Relaxed crystal structures

NaSbS2 (C2/m), relaxed in r2SCAN:
{"group": "C2/m", "cell": {"a": 12.782, "b": 5.573, "c": 5.918, "beta": 116.17}, "sites": [["Na", "4i", 0.1269, 0, 0.3738], ["Sb", "4i", 0.3661, 0, 0.0824], ["S", "4i", 0.1376, 0, 0.8763], ["S", "4i", 0.3782, 0, 0.6869]]}

KSbS2 (C2/c), relaxed in r2SCAN:
{"group": "C2/c", "cell": {"a": 8.861, "b": 9.198, "c": 6.905, "beta": 121.98}, "sites": [["K", "4e", 0, 0.6426, 0.25], ["Sb", "4e", 0, 0.091, 0.25], ["S", "8f", 0.7969, 0.9259, 0.2776]]}

RbBiS2 (R-3m), relaxed in r2SCAN:
{"group": "R-3m", "cell": {"a": 4.158, "c": 23.134}, "sites": [["Rb", "3a", 0, 0, 0], ["Bi", "3b", 0, 0, 0.5], ["S", "6c", 0, 0, 0.2339]]}

CsBiS2 (P21/c), relaxed in r2SCAN:
{"group": "P2_1/c", "cell": {"a": 8.548, "b": 10.286, "c": 7.198, "beta": 107.07}, "sites": [["Cs", "4e", 0.7333, 0.3909, 0.0084], ["Bi", "4e", 0.7864, 0.8236, 1.0326], ["S", "4e", 0.9718, 0.6575, 0.2496], ["S", "4e", 0.585, 0.6869, 0.7762]]}

KBiS2 (Fd-3m), relaxed in r2SCAN:
{"group": "Fd-3m", "origin": 2, "cell": {"a": 12}, "sites": [["K", "16c", 0, 0, 0], ["Bi", "16d", 0.5, 0.5, 0.5], ["S", "32e", 0.2614, 0.2614, 0.2614]]}

CsBiSe2 (R-3m), relaxed in r2SCAN:
{"group": "R-3m", "cell": {"a": 4.339, "c": 25.218}, "sites": [["Cs", "3a", 0, 0, 0], ["Bi", "3b", 0, 0, 0.5], ["Se", "6c", 0, 0, 0.231]]}
